Relaxed surfaces of TiCu2CdTe4 (P-42m)

Miller indices refer to the conventional cell with roughly a = 6.0 Å, c = 6.5 Å. A slab's termination, or an adsorbate's site, needn't be the most stable one. Unless it was free, the lattice is the bulk crystal's, which may come from another functional.

A (001) slab (2 Cd, 4 Cu, 8 Te and 2 Ti atoms), relaxed in r2SCAN:
16
Lattice="6.0166 0 0 0 6.0166 0 0 0 24.5268" pbc="T T F"
Te 4.605 1.412 7.351
Te 1.412 4.605 7.351
Ti 0 0 9.024
Cu 3.008 0 9.03
Cu 0 3.008 9.03
Cd 3.008 3.008 9.033
Te 1.409 1.409 10.709
Te 4.608 4.608 10.709
Te 4.608 1.409 13.818
Te 1.409 4.608 13.818
Ti 0 0 15.503
Cu 3.008 0 15.496
Cu 0 3.008 15.496
Cd 3.008 3.008 15.493
Te 1.412 1.412 17.175
Te 4.605 4.605 17.175
